Relaxed crystal structures

InSb2Se (C2/m), relaxed in optB86b-vdW:
{"group": "C2/m", "cell": {"a": 13.371, "b": 4.174, "c": 9.232, "beta": 115.4}, "sites": [["In", "4i", 0.1285, 0, 0.3642], ["Sb", "4i", 0.1131, 0, 0.8398], ["Sb", "4i", 0.3787, 0, 0.9387], ["Se", "4i", 0.3498, 0, 0.4322]]}

LaMgSb2 (Pbcm), relaxed in optB86b-vdW:
{"group": "Pbcm", "cell": {"a": 8.11, "b": 9.166, "c": 6.22}, "sites": [["La", "4d", 0.2278, 0.942, 0.25], ["Mg", "4d", 0.3537, 0.3226, 0.25], ["Sb", "4c", 0.0657, 0.25, 0], ["Sb", "4d", 0.392, 0.618, 0.25]]}

LaMgSb2 (Pbcm), relaxed in optB86b-vdW:
{"group": "Pbcm", "cell": {"a": 8.307, "b": 8.503, "c": 6.355}, "sites": [["La", "4d", 0.2189, 0.0754, 0.25], ["Mg", "4c", 0.5818, 0.25, 0], ["Sb", "4c", 0.921, 0.25, 0], ["Sb", "4d", 0.3718, 0.438, 0.25]]}

BaScSb2 (P21/c), relaxed in optB86b-vdW:
{"group": "P2_1/c", "cell": {"a": 8.533, "b": 9.791, "c": 6.405, "beta": 97.52}, "sites": [["Ba", "4e", 0.1962, 0.0688, 0.2716], ["Sc", "4e", 0.6165, 0.1616, 0.152], ["Sb", "4e", 0.8892, 0.2573, -0.0277], ["Sb", "4e", 0.4136, 0.3787, 0.2633]]}

LiThSb2 (Pbcm), relaxed in optB86b-vdW:
{"group": "Pbcm", "cell": {"a": 8.055, "b": 8.292, "c": 6.137}, "sites": [["Th", "4d", 0.2319, 0.0745, 0.25], ["Li", "4c", 0.5867, 0.25, 0], ["Sb", "4c", 0.9232, 0.25, 0], ["Sb", "4d", 0.3797, 0.4336, 0.25]]}

LaZnSb2 (P21/c), relaxed in optB86b-vdW:
{"group": "P2_1/c", "cell": {"a": 7.864, "b": 8.598, "c": 6.295, "beta": 90.26}, "sites": [["La", "4e", 0.2271, 0.067, 0.2534], ["Zn", "4e", 0.5749, 0.2333, 0.0274], ["Sb", "4e", 0.9119, 0.2504, 0.0004], ["Sb", "4e", 0.3716, 0.4287, 0.2508]]}

NaThSb2 (Pbcm), relaxed in optB86b-vdW:
{"group": "Pbcm", "cell": {"a": 8.644, "b": 8.478, "c": 6.172}, "sites": [["Th", "4d", 0.2116, 0.0755, 0.25], ["Na", "4c", 0.5826, 0.25, 0], ["Sb", "4c", 0.9298, 0.25, 0], ["Sb", "4d", 0.3443, 0.4284, 0.25]]}

NdMgSb2 (Pbcm), relaxed in optB86b-vdW:
{"group": "Pbcm", "cell": {"a": 8.23, "b": 8.359, "c": 6.297}, "sites": [["Nd", "4d", 0.2214, 0.0759, 0.25], ["Mg", "4c", 0.5853, 0.25, 0], ["Sb", "4c", 0.9279, 0.25, 0], ["Sb", "4d", 0.3708, 0.4387, 0.25]]}

AcMgSb2 (Pbcm), relaxed in optB86b-vdW:
{"group": "Pbcm", "cell": {"a": 8.472, "b": 8.738, "c": 6.475}, "sites": [["Ac", "4d", 0.2161, 0.0756, 0.25], ["Mg", "4c", 0.5793, 0.25, 0], ["Sb", "4c", 0.9128, 0.25, 0], ["Sb", "4d", 0.3788, 0.438, 0.25]]}

LiThSb2 (P4/nmm), relaxed in optB86b-vdW:
{"group": "P4/nmm", "origin": 2, "cell": {"a": 4.363, "c": 10.685}, "sites": [["Th", "2c", 0.25, 0.25, 0.2742], ["Li", "2a", 0.75, 0.25, 0], ["Sb", "2b", 0.75, 0.25, 0.5], ["Sb", "2c", 0.25, 0.25, 0.8331]]}

LiThSb2 (I4/mmm), relaxed in optB86b-vdW:
{"group": "I4/mmm", "cell": {"a": 4.39, "c": 21.079}, "sites": [["Th", "4e", 0, 0, 0.1113], ["Li", "4d", 0, 0.5, 0.25], ["Sb", "4c", 0, 0.5, 0], ["Sb", "4e", 0, 0, 0.3332]]}
